Relaxed surfaces of Pd16S7 (I-43m)

Miller indices refer to the conventional cell with roughly a = 8.9 Å. A slab's termination, or an adsorbate's site, needn't be the most stable one. Unless it was free, the lattice is the bulk crystal's, which may come from another functional.

A (110) slab (64 Pd and 28 S atoms), relaxed in RPBE with the first 40 atoms held:
92
Lattice="9.1299 0 0 0 12.9116 0 0 0 27.1916" pbc="T T F"
S 4.565 0 11.995
Pd 1.044 1.476 11.995
S 7.692 2.033 11.995
Pd 3.802 2.177 11.995
Pd 8.367 4.279 11.995
S 3.127 4.423 11.995
Pd 5.609 4.979 11.995
S 0 6.456 11.995
Pd 5.609 7.932 11.995
S 3.127 8.489 11.995
Pd 8.367 8.632 11.995
Pd 3.802 10.735 11.995
S 7.692 10.879 11.995
Pd 1.044 11.435 11.995
Pd 8.086 0 13.472
Pd 3.521 6.456 13.472
Pd 6.104 2.679 13.596
Pd 1.539 3.777 13.596
Pd 1.539 9.135 13.596
Pd 6.104 10.233 13.596
S 1.438 0 14.028
S 6.002 6.456 14.028
Pd 5.328 0 14.172
Pd 0.763 6.456 14.172
Pd 3.026 1.6 14.674
Pd 7.591 4.855 14.674
Pd 7.591 8.056 14.674
Pd 3.026 11.311 14.674
S 0 3.228 15.223
S 4.565 3.228 15.223
S 0 9.684 15.223
S 4.565 9.684 15.223
Pd 7.591 1.6 15.772
Pd 3.026 4.855 15.772
Pd 3.026 8.056 15.772
Pd 7.591 11.311 15.772
Pd 0.763 0 16.275
Pd 5.328 6.456 16.275
S 6.002 0 16.418
S 1.438 6.456 16.418
Pd 6.107 9.208 7.343
Pd 1.542 10.16 7.343
S 6.18 0.036 7.652
S 1.615 6.42 7.652
Pd 5.364 6.481 7.965
Pd 0.799 12.887 7.965
Pd 3.109 8.069 8.222
Pd 7.674 11.298 8.222
Pd 7.737 1.645 8.265
Pd 3.172 4.811 8.265
S 4.655 3.128 8.599
S 0.09 3.328 8.599
S 9.083 9.618 8.777
S 4.518 9.75 8.777
Pd 3.081 1.617 9.341
Pd 7.646 4.838 9.341
Pd 7.634 7.938 9.297
Pd 3.07 11.429 9.297
Pd 5.4 0.019 9.845
Pd 0.835 6.436 9.845
S 1.499 0.052 10.086
S 6.064 6.404 10.086
Pd 6.129 2.673 10.325
Pd 1.564 3.782 10.325
Pd 1.542 9.121 10.372
Pd 6.107 10.246 10.372
Pd 3.59 6.457 10.477
Pd 8.155 12.91 10.477
Pd 8.132 6.557 16.792
Pd 3.567 12.81 16.792
Pd 1.41 2.748 16.894
Pd 5.975 3.707 16.894
Pd 6.145 9.093 16.866
Pd 1.58 10.274 16.866
Pd 0.918 7.988 18.226
Pd 5.483 11.379 18.226
Pd 5.31 1.375 18.275
Pd 0.745 5.081 18.275
Pd 3.731 8.712 18.417
Pd 8.296 10.656 18.417
S 4.618 6.528 18.519
S 7.735 8.318 18.452
S 3.171 11.05 18.452
S 0.053 12.839 18.519
Pd 8.234 2.059 18.558
Pd 3.669 4.396 18.558
Pd 2.298 0.386 19.111
Pd 6.863 6.069 19.111
Pd 1.524 2.909 19.724
Pd 6.089 3.547 19.724
S 3.849 2.362 19.832
S 8.414 4.094 19.832

A (110) slab (64 Pd and 28 S atoms), relaxed in RPBE with the first 48 atoms held:
92
Lattice="9.1299 0 0 0 12.9116 0 0 0 27.1916" pbc="T T F"
Pd 6.107 9.208 6.093
Pd 1.542 10.16 6.093
S 6.18 0.036 6.402
S 1.615 6.42 6.402
Pd 5.364 6.481 6.715
Pd 0.799 12.887 6.715
Pd 7.737 1.645 7.015
Pd 3.172 4.811 7.015
Pd 3.109 8.069 6.972
Pd 7.674 11.298 6.972
S 4.655 3.128 7.349
S 0.09 3.328 7.349
S 9.083 9.618 7.527
S 4.518 9.75 7.527
Pd 7.634 7.938 8.047
Pd 3.07 11.429 8.047
Pd 3.081 1.617 8.091
Pd 7.646 4.838 8.091
Pd 5.4 0.019 8.595
Pd 0.835 6.436 8.595
S 1.499 0.052 8.836
S 6.064 6.404 8.836
Pd 6.129 2.673 9.075
Pd 1.564 3.782 9.075
Pd 1.542 9.121 9.122
Pd 6.107 10.246 9.122
Pd 3.59 6.457 9.227
Pd 8.155 12.91 9.227
S 4.565 0 10.745
Pd 1.044 1.476 10.745
S 7.692 2.033 10.745
Pd 3.802 2.177 10.745
Pd 8.367 4.279 10.745
S 3.127 4.423 10.745
Pd 5.609 4.979 10.745
S 0 6.456 10.745
Pd 5.609 7.932 10.745
S 3.127 8.489 10.745
Pd 8.367 8.632 10.745
Pd 3.802 10.735 10.745
S 7.692 10.879 10.745
Pd 1.044 11.435 10.745
Pd 8.086 0 12.222
Pd 3.521 6.456 12.222
Pd 6.104 2.679 12.346
Pd 1.539 3.777 12.346
Pd 1.539 9.135 12.346
Pd 6.104 10.233 12.346
Pd 5.311 0.009 12.935
Pd 0.746 6.446 12.935
S 6.001 6.477 12.857
S 1.436 12.891 12.857
Pd 7.605 8.145 13.338
Pd 3.04 11.222 13.338
Pd 2.999 1.624 13.492
Pd 7.564 4.832 13.492
S 4.554 3.246 13.954
S 9.119 3.21 13.954
S 4.623 9.629 13.998
S 0.058 9.739 13.998
Pd 3.043 8.038 14.522
Pd 7.608 11.329 14.522
Pd 7.572 1.613 14.568
Pd 3.007 4.843 14.568
Pd 0.712 0.022 15.121
Pd 5.277 6.434 15.121
S 1.431 6.471 15.199
S 5.996 12.897 15.199
Pd 8.127 6.656 15.495
Pd 3.563 12.712 15.495
Pd 6.19 9.067 15.649
Pd 1.625 10.301 15.649
Pd 1.36 2.771 15.663
Pd 5.925 3.685 15.663
Pd 5.242 1.35 17.035
Pd 0.677 5.106 17.035
Pd 0.941 8.005 16.992
Pd 5.506 11.362 16.992
S 7.76 8.326 17.245
Pd 3.746 8.698 17.175
Pd 8.311 10.67 17.175
S 3.195 11.041 17.245
Pd 8.174 2.058 17.345
Pd 3.609 4.398 17.345
S 4.604 6.506 17.361
S 0.039 12.862 17.361
Pd 2.325 0.405 17.829
Pd 6.89 6.051 17.829
Pd 1.47 2.902 18.468
Pd 6.035 3.554 18.468
S 3.8 2.355 18.601
S 8.364 4.101 18.601

A (110) slab (64 Pd and 28 S atoms), relaxed in RPBE with the first 48 atoms held:
92
Lattice="9.1299 0 0 0 12.9116 0 0 0 27.1916" pbc="T T F"
S 3.849 2.362 6.109
S 8.414 4.094 6.109
Pd 1.524 2.909 6.218
Pd 6.089 3.547 6.218
Pd 2.298 0.386 6.831
Pd 6.863 6.069 6.831
Pd 8.234 2.059 7.384
Pd 3.669 4.396 7.384
S 4.618 6.528 7.423
S 0.053 12.839 7.423
S 7.735 8.318 7.49
Pd 3.731 8.712 7.524
Pd 8.296 10.656 7.524
S 3.171 11.05 7.49
Pd 5.31 1.375 7.666
Pd 0.745 5.081 7.666
Pd 0.918 7.988 7.715
Pd 5.483 11.379 7.715
Pd 1.41 2.748 9.047
Pd 5.975 3.707 9.047
Pd 8.132 6.557 9.149
Pd 6.145 9.093 9.076
Pd 1.58 10.274 9.076
Pd 3.567 12.81 9.149
S 6.002 0 9.523
S 1.438 6.456 9.523
Pd 0.763 0 9.667
Pd 5.328 6.456 9.667
Pd 7.591 1.6 10.169
Pd 3.026 4.855 10.169
Pd 3.026 8.056 10.169
Pd 7.591 11.311 10.169
S 0 3.228 10.718
S 4.565 3.228 10.718
S 0 9.684 10.718
S 4.565 9.684 10.718
Pd 3.026 1.6 11.267
Pd 7.591 4.855 11.267
Pd 7.591 8.056 11.267
Pd 3.026 11.311 11.267
Pd 5.328 0 11.77
Pd 0.763 6.456 11.77
S 1.438 0 11.913
S 6.002 6.456 11.913
Pd 6.104 2.679 12.346
Pd 1.539 3.777 12.346
Pd 1.539 9.135 12.346
Pd 6.104 10.233 12.346
Pd 8.081 0 12.509
Pd 3.516 6.456 12.509
Pd 1.056 1.524 13.926
Pd 5.621 4.932 13.926
Pd 8.386 8.634 13.935
Pd 3.821 10.733 13.935
S 4.593 0 13.952
S 7.64 2.071 13.985
Pd 3.823 2.175 13.95
Pd 8.388 4.281 13.95
S 3.075 4.385 13.985
S 0.028 6.455 13.952
Pd 5.646 7.933 13.962
S 3.118 8.496 13.952
S 7.683 10.872 13.952
Pd 1.081 11.435 13.962
Pd 8.175 0.025 15.469
Pd 3.61 6.43 15.469
Pd 1.535 9.124 15.577
Pd 6.1 10.243 15.577
Pd 6.1 2.684 15.671
Pd 1.535 3.772 15.671
S 1.499 0.071 15.83
S 6.064 6.385 15.83
Pd 5.415 0.015 16.11
Pd 0.85 6.441 16.11
Pd 3.083 1.619 16.603
Pd 7.648 4.837 16.603
Pd 7.629 7.929 16.625
Pd 3.065 11.438 16.625
S 9.066 9.616 17.163
S 4.501 9.751 17.163
S 4.633 3.125 17.404
S 0.069 3.331 17.404
Pd 7.721 1.639 17.711
Pd 3.156 4.817 17.711
Pd 3.102 8.064 17.721
Pd 7.667 11.303 17.721
Pd 5.366 6.476 17.955
Pd 0.801 12.892 17.955
S 6.166 0.027 18.31
S 1.601 6.429 18.31
Pd 6.105 9.203 18.581
Pd 1.54 10.165 18.581

A (110) slab with O2H added as an adsorbate (1 H, 2 O, 64 Pd and 28 S atoms), relaxed in RPBE with the first 48 atoms held:
95
Lattice="9.1299 0 0 0 12.9116 0 0 0 27.1916" pbc="T T F"
S 3.849 2.362 6.109
S 8.414 4.094 6.109
Pd 1.524 2.909 6.218
Pd 6.089 3.547 6.218
Pd 2.298 0.386 6.831
Pd 6.863 6.069 6.831
Pd 8.234 2.059 7.384
Pd 3.669 4.396 7.384
S 4.618 6.528 7.423
S 0.053 12.839 7.423
S 7.735 8.318 7.49
Pd 3.731 8.712 7.524
Pd 8.296 10.656 7.524
S 3.171 11.05 7.49
Pd 5.31 1.375 7.666
Pd 0.745 5.081 7.666
Pd 0.918 7.988 7.715
Pd 5.483 11.379 7.715
Pd 1.41 2.748 9.047
Pd 5.975 3.707 9.047
Pd 8.132 6.557 9.149
Pd 6.145 9.093 9.076
Pd 1.58 10.274 9.076
Pd 3.567 12.81 9.149
S 6.002 0 9.523
S 1.438 6.456 9.523
Pd 0.763 0 9.667
Pd 5.328 6.456 9.667
Pd 7.591 1.6 10.169
Pd 3.026 4.855 10.169
Pd 3.026 8.056 10.169
Pd 7.591 11.311 10.169
S 0 3.228 10.718
S 4.565 3.228 10.718
S 0 9.684 10.718
S 4.565 9.684 10.718
Pd 3.026 1.6 11.267
Pd 7.591 4.855 11.267
Pd 7.591 8.056 11.267
Pd 3.026 11.311 11.267
Pd 5.328 0 11.77
Pd 0.763 6.456 11.77
S 1.438 0 11.913
S 6.002 6.456 11.913
Pd 6.104 2.679 12.346
Pd 1.539 3.777 12.346
Pd 1.539 9.135 12.346
Pd 6.104 10.233 12.346
Pd 8.089 0.002 12.511
Pd 3.521 6.447 12.508
S 4.577 0.011 13.947
Pd 3.804 2.184 13.946
S 3.148 8.49 13.921
Pd 8.377 8.631 13.922
Pd 3.816 10.74 13.923
S 7.689 10.872 13.944
Pd 1.03 1.55 13.96
S 7.628 2.076 14.001
Pd 8.378 4.283 13.956
S 3.064 4.399 13.993
Pd 5.598 4.934 13.954
S 0.015 6.455 13.95
Pd 5.642 7.938 13.97
Pd 1.072 11.453 13.953
Pd 8.14 0.053 15.457
Pd 3.594 6.493 15.485
Pd 1.547 9.103 15.515
Pd 6.102 10.266 15.565
Pd 6.088 2.68 15.692
Pd 1.517 3.8 15.683
S 1.426 0.106 15.856
S 6.05 6.4 15.859
Pd 5.381 0.015 16.108
Pd 0.825 6.457 16.116
Pd 3.055 1.645 16.576
Pd 7.626 4.836 16.606
Pd 7.609 7.954 16.609
Pd 2.997 11.42 16.577
S 9.116 9.606 17.116
S 4.494 9.799 17.145
S 4.6 3.142 17.404
S 0.056 3.348 17.419
Pd 7.734 1.631 17.723
Pd 3.138 4.861 17.708
Pd 3.046 8.172 17.731
Pd 7.713 11.314 17.676
Pd 5.308 6.563 17.963
Pd 0.929 0.009 18.069
S 6.178 0.006 18.289
S 1.591 6.486 18.311
Pd 6.098 9.266 18.567
Pd 1.363 10.29 18.696
O 1.579 12.895 19.992
H 3.181 11.821 20.089
O 2.246 11.586 20.268

A (110) slab with O2H added as an adsorbate (1 H, 2 O, 64 Pd and 28 S atoms), relaxed in RPBE with the first 48 atoms held:
95
Lattice="9.1299 0 0 0 12.9116 0 0 0 27.1916" pbc="T T F"
S 3.849 2.362 6.109
S 8.414 4.094 6.109
Pd 1.524 2.909 6.218
Pd 6.089 3.547 6.218
Pd 2.298 0.386 6.831
Pd 6.863 6.069 6.831
Pd 8.234 2.059 7.384
Pd 3.669 4.396 7.384
S 4.618 6.528 7.423
S 0.053 12.839 7.423
S 7.735 8.318 7.49
Pd 3.731 8.712 7.524
Pd 8.296 10.656 7.524
S 3.171 11.05 7.49
Pd 5.31 1.375 7.666
Pd 0.745 5.081 7.666
Pd 0.918 7.988 7.715
Pd 5.483 11.379 7.715
Pd 1.41 2.748 9.047
Pd 5.975 3.707 9.047
Pd 8.132 6.557 9.149
Pd 6.145 9.093 9.076
Pd 1.58 10.274 9.076
Pd 3.567 12.81 9.149
S 6.002 0 9.523
S 1.438 6.456 9.523
Pd 0.763 0 9.667
Pd 5.328 6.456 9.667
Pd 7.591 1.6 10.169
Pd 3.026 4.855 10.169
Pd 3.026 8.056 10.169
Pd 7.591 11.311 10.169
S 0 3.228 10.718
S 4.565 3.228 10.718
S 0 9.684 10.718
S 4.565 9.684 10.718
Pd 3.026 1.6 11.267
Pd 7.591 4.855 11.267
Pd 7.591 8.056 11.267
Pd 3.026 11.311 11.267
Pd 5.328 0 11.77
Pd 0.763 6.456 11.77
S 1.438 0 11.913
S 6.002 6.456 11.913
Pd 6.104 2.679 12.346
Pd 1.539 3.777 12.346
Pd 1.539 9.135 12.346
Pd 6.104 10.233 12.346
Pd 8.087 0.001 12.506
Pd 3.521 6.446 12.507
S 4.568 0.005 13.946
Pd 3.806 2.18 13.944
S 3.152 8.484 13.918
Pd 8.383 8.623 13.921
Pd 3.811 10.736 13.929
S 7.697 10.865 13.94
Pd 1.021 1.537 13.955
S 7.628 2.071 13.994
Pd 8.376 4.277 13.955
S 3.066 4.393 13.991
Pd 5.599 4.927 13.956
S 0.016 6.446 13.952
Pd 5.639 7.932 13.963
Pd 1.061 11.43 13.964
Pd 8.14 0.012 15.464
Pd 3.603 6.475 15.492
Pd 1.546 9.079 15.521
Pd 6.106 10.257 15.558
Pd 6.086 2.66 15.691
Pd 1.525 3.786 15.682
S 1.414 0.067 15.872
S 6.055 6.378 15.867
Pd 5.376 0.001 16.105
Pd 0.825 6.442 16.12
Pd 3.045 1.617 16.575
Pd 7.628 4.808 16.608
Pd 7.6 7.95 16.594
Pd 2.991 11.393 16.614
S 0.004 9.569 17.14
S 4.504 9.778 17.129
S 4.592 3.107 17.404
S 0.075 3.333 17.425
Pd 7.758 1.607 17.704
Pd 3.141 4.836 17.708
Pd 3.059 8.156 17.729
Pd 7.717 11.281 17.674
Pd 5.311 6.533 17.971
Pd 0.954 0.014 18.068
S 1.606 6.468 18.31
S 6.202 12.901 18.276
Pd 6.084 9.246 18.574
Pd 1.358 10.292 18.745
O 2.183 11.285 20.302
O 1.536 12.631 20.277
H 2.326 0.282 20.415

A (110) slab with O2H added as an adsorbate (1 H, 2 O, 64 Pd and 28 S atoms), relaxed in RPBE with the first 48 atoms held:
95
Lattice="9.1299 0 0 0 12.9116 0 0 0 27.1916" pbc="T T F"
S 3.849 2.362 6.109
S 8.414 4.094 6.109
Pd 1.524 2.909 6.218
Pd 6.089 3.547 6.218
Pd 2.298 0.386 6.831
Pd 6.863 6.069 6.831
Pd 8.234 2.059 7.384
Pd 3.669 4.396 7.384
S 4.618 6.528 7.423
S 0.053 12.839 7.423
S 7.735 8.318 7.49
Pd 3.731 8.712 7.524
Pd 8.296 10.656 7.524
S 3.171 11.05 7.49
Pd 5.31 1.375 7.666
Pd 0.745 5.081 7.666
Pd 0.918 7.988 7.715
Pd 5.483 11.379 7.715
Pd 1.41 2.748 9.047
Pd 5.975 3.707 9.047
Pd 8.132 6.557 9.149
Pd 6.145 9.093 9.076
Pd 1.58 10.274 9.076
Pd 3.567 12.81 9.149
S 6.002 0 9.523
S 1.438 6.456 9.523
Pd 0.763 0 9.667
Pd 5.328 6.456 9.667
Pd 7.591 1.6 10.169
Pd 3.026 4.855 10.169
Pd 3.026 8.056 10.169
Pd 7.591 11.311 10.169
S 0 3.228 10.718
S 4.565 3.228 10.718
S 0 9.684 10.718
S 4.565 9.684 10.718
Pd 3.026 1.6 11.267
Pd 7.591 4.855 11.267
Pd 7.591 8.056 11.267
Pd 3.026 11.311 11.267
Pd 5.328 0 11.77
Pd 0.763 6.456 11.77
S 1.438 0 11.913
S 6.002 6.456 11.913
Pd 6.104 2.679 12.346
Pd 1.539 3.777 12.346
Pd 1.539 9.135 12.346
Pd 6.104 10.233 12.346
Pd 3.554 6.457 12.421
Pd 8.09 12.902 12.521
S 3.182 4.398 13.837
Pd 1.115 1.466 13.904
Pd 3.877 2.181 13.949
S 3.167 8.5 13.855
Pd 1.108 11.445 13.931
S 7.63 2.081 14.022
Pd 8.379 4.281 13.969
Pd 5.661 4.967 13.971
S 0 6.468 13.952
Pd 5.638 7.964 14.007
Pd 8.359 8.644 13.975
Pd 3.872 10.711 13.959
S 4.619 12.904 13.964
S 7.572 10.829 14.08
Pd 3.508 6.444 15.22
Pd 8.205 0.03 15.42
Pd 1.607 3.765 15.449
Pd 1.594 9.14 15.459
Pd 6.125 2.669 15.804
S 1.534 12.899 15.836
S 6.456 6.448 15.918
Pd 6.065 10.225 15.866
Pd 0.969 6.457 16.018
Pd 5.517 0 16.083
Pd 3.14 1.535 16.581
Pd 3.153 11.372 16.618
Pd 7.887 4.79 16.684
Pd 7.902 8.09 16.726
Pd 5.023 5.015 17.124
Pd 4.957 7.792 17.157
S 0.384 3.326 17.393
S 0.366 9.607 17.411
S 2.959 6.386 17.627
Pd 7.972 1.662 17.711
S 4.724 2.802 17.718
Pd 8.033 11.368 17.738
S 4.614 10.004 17.816
Pd 2.614 4.024 17.947
Pd 1.084 0.052 18.047
Pd 2.543 8.792 17.979
S 6.445 0.026 18.204
Pd 6.568 9.397 18.793
O 1.527 0.336 19.967
O 1.809 12.041 20.711
H 2.494 12.376 21.325

A (110) slab (64 Pd and 28 S atoms), relaxed in RPBE with the first 48 atoms held:
92
Lattice="9.1299 0 0 0 12.9116 0 0 0 27.1916" pbc="T T F"
S 3.849 2.362 6.109
S 8.414 4.094 6.109
Pd 1.524 2.909 6.218
Pd 6.089 3.547 6.218
Pd 2.298 0.386 6.831
Pd 6.863 6.069 6.831
Pd 8.234 2.059 7.384
Pd 3.669 4.396 7.384
S 4.618 6.528 7.423
S 0.053 12.839 7.423
S 7.735 8.318 7.49
Pd 3.731 8.712 7.524
Pd 8.296 10.656 7.524
S 3.171 11.05 7.49
Pd 5.31 1.375 7.666
Pd 0.745 5.081 7.666
Pd 0.918 7.988 7.715
Pd 5.483 11.379 7.715
Pd 1.41 2.748 9.047
Pd 5.975 3.707 9.047
Pd 8.132 6.557 9.149
Pd 6.145 9.093 9.076
Pd 1.58 10.274 9.076
Pd 3.567 12.81 9.149
S 6.002 0 9.523
S 1.438 6.456 9.523
Pd 0.763 0 9.667
Pd 5.328 6.456 9.667
Pd 7.591 1.6 10.169
Pd 3.026 4.855 10.169
Pd 3.026 8.056 10.169
Pd 7.591 11.311 10.169
S 0 3.228 10.718
S 4.565 3.228 10.718
S 0 9.684 10.718
S 4.565 9.684 10.718
Pd 3.026 1.6 11.267
Pd 7.591 4.855 11.267
Pd 7.591 8.056 11.267
Pd 3.026 11.311 11.267
Pd 5.328 0 11.77
Pd 0.763 6.456 11.77
S 1.438 0 11.913
S 6.002 6.456 11.913
Pd 6.104 2.679 12.346
Pd 1.539 3.777 12.346
Pd 1.539 9.135 12.346
Pd 6.104 10.233 12.346
Pd 3.553 6.456 12.421
Pd 8.078 12.898 12.547
S 3.176 4.391 13.843
Pd 1.128 1.468 13.896
Pd 3.887 2.179 13.945
S 3.165 8.505 13.86
Pd 1.12 11.44 13.928
S 7.62 2.084 14.023
Pd 8.385 4.277 13.975
Pd 5.666 4.969 13.966
S 0.005 6.465 13.953
Pd 5.639 7.964 14.004
Pd 8.364 8.641 13.98
Pd 3.882 10.713 13.964
S 4.641 12.903 13.972
S 7.568 10.821 14.08
Pd 3.513 6.437 15.218
Pd 8.272 0.033 15.485
Pd 1.614 3.754 15.468
Pd 1.602 9.142 15.474
Pd 6.111 2.677 15.798
S 1.579 12.905 15.776
S 6.448 6.441 15.917
Pd 6.062 10.215 15.869
Pd 0.976 6.455 16.018
Pd 5.557 12.908 16.091
Pd 3.175 1.52 16.592
Pd 7.885 4.795 16.691
Pd 7.899 8.076 16.737
Pd 3.168 11.397 16.651
Pd 5.015 5.011 17.129
Pd 4.948 7.786 17.157
S 0.385 3.34 17.424
S 0.37 9.585 17.431
S 2.949 6.375 17.636
Pd 7.951 1.7 17.734
S 4.739 2.798 17.739
S 4.621 9.999 17.815
Pd 8.028 11.326 17.763
Pd 1.025 0.089 17.941
Pd 2.624 3.996 17.969
Pd 2.552 8.807 17.996
S 6.476 0.017 18.224
Pd 6.553 9.365 18.815
